Relaxed point defects in CuAlZn2Se4 (I-42m)

Each is one defect in a periodic cell, named by the atoms that it adds and removes. Nearby atoms may have rearranged, and its site needn't be the most stable one. Unless it was free, the lattice is the bulk crystal's, which may come from another functional.

One Zn vacancy (Al8Cu8Se32Zn15, net moment 1.4 μB), relaxed in r2SCAN:
63
Lattice="-11.2626 0 0 0 -11.2626 0 16.8939 16.8939 11.187" pbc="T T T"
Al -8.481 -8.5 0.047
Al -2.781 -8.394 0.047
Cu -0.062 -5.677 0.036
Cu -5.638 -5.633 0.003
Al -8.448 -2.823 0.021
Al -2.815 -2.808 0.021
Cu -11.2 0.045 0.036
Cu -5.624 0.002 0.003
Se -1.345 -7.122 1.421
Se -7.059 -7.047 1.364
Se -4.215 -4.224 1.37
Se 1.411 -4.232 1.369
Se -7.048 -1.407 1.37
Se -1.411 -1.399 1.369
Se -4.203 1.415 1.364
Se 1.345 1.491 1.421
Zn -2.75 -5.685 2.735
Zn 2.75 0.053 2.735
Zn -5.631 -2.816 2.797
Zn 0 -2.816 2.805
Zn -5.631 2.816 2.788
Zn 2.762 -5.697 2.858
Zn -2.762 0.065 2.858
Se -1.4 -4.244 4.229
Se 4.223 -4.232 4.223
Se -4.223 -1.399 4.223
Se 1.4 -1.388 4.229
Se 4.215 1.404 4.225
Se -1.325 1.471 4.173
Se -4.215 4.227 4.225
Se 1.325 4.16 4.173
Al -0.053 0.034 5.547
Al 0.053 5.597 5.547
Cu 2.814 -2.809 5.591
Al 5.624 0.001 5.572
Cu -2.77 2.753 5.558
Cu 2.77 2.878 5.558
Al 5.639 5.63 5.572
Cu -2.814 8.44 5.591
Se 1.397 1.398 6.947
Se 7.036 1.398 6.95
Se 4.227 4.233 6.95
Se 9.866 4.234 6.947
Se 1.401 7.037 6.956
Se 7.029 7.028 6.959
Se 4.234 9.866 6.959
Se 9.862 9.857 6.956
Zn 5.631 2.816 8.39
Zn 11.263 2.816 8.374
Zn 2.814 5.65 8.392
Zn 8.466 5.633 8.389
Zn 5.631 8.447 8.406
Zn 11.263 8.447 8.39
Zn 8.448 11.244 8.392
Zn 2.797 11.261 8.389
Se 7.049 4.22 9.831
Se 12.682 4.213 9.822
Se 9.853 7.046 9.825
Se 4.213 7.05 9.834
Se 7.049 9.844 9.834
Se 12.672 9.848 9.825
Se 4.214 12.674 9.831
Se 9.844 12.681 9.822
